Relaxed point defects in K16Mo7O29 (Pm)

Each is one defect in a periodic cell, named by the atoms that it adds and removes. Nearby atoms may have rearranged, and its site needn't be the most stable one. Unless it was free, the lattice is the bulk crystal's, which may come from another functional.

One interstitial O atom (K16Mo7O30), relaxed in r2SCAN with the lattice free:
53
Lattice="-3.2275 0.0597 6.8132 5.7897 0.2508 13.553 5.9217 12.3724 13.7243" pbc="T T T"
Mo 1.562 3.306 5.395
O 1.323 1.816 6.317
K -0.833 0.297 6.551
K 2.385 0.178 8.308
K 2.402 6.17 8.556
K 0.333 2.983 8.752
O -0.052 0.34 8.924
O -1.395 1.015 8.975
O 3.031 3.122 9.354
O 3.056 6.149 11.117
O -0.12 3.301 11.349
K -0.333 0.277 11.422
K 2.571 3.109 11.987
Mo 4.483 6.259 12.149
K 0.505 6.235 12.186
O 4.791 1.681 13.035
O 4.389 7.743 13.111
O 4.486 4.846 13.204
O 4.667 10.927 13.432
O 1.33 1.742 14.17
O 1.382 4.621 14.225
O 1.365 7.788 14.322
Mo 1.297 3.164 15.219
K 5.18 9.079 15.337
K 5.687 2.951 15.376
K 3.276 6.1 15.405
O 5.874 6.484 16.055
O 2.747 3.106 16.249
O 2.652 9.417 16.308
O 5.958 3.798 17.875
O 5.943 9.188 17.884
O 2.77 6.318 18.025
K 5.493 6.466 18.728
K 3.379 3.606 18.758
K 3.347 9.252 18.805
Mo 7.313 9.453 18.98
O 7.373 4.932 20.048
O 7.428 8.032 20.013
O 6.993 10.872 19.989
O 4.287 5.004 21.031
O 4.283 7.94 20.991
Mo 4.189 6.481 22.011
K 6.105 9.683 22.332
O 8.73 9.443 22.959
O 5.547 6.531 23.138
O 9.329 12.525 24.705
O 5.602 9.741 24.903
K 8.311 9.778 25.591
Mo 10.668 12.531 25.849
O 7.018 10.917 27.755
Mo 7.003 9.517 28.827
K 8.978 12.439 29.095
O 8.989 12.361 31.833
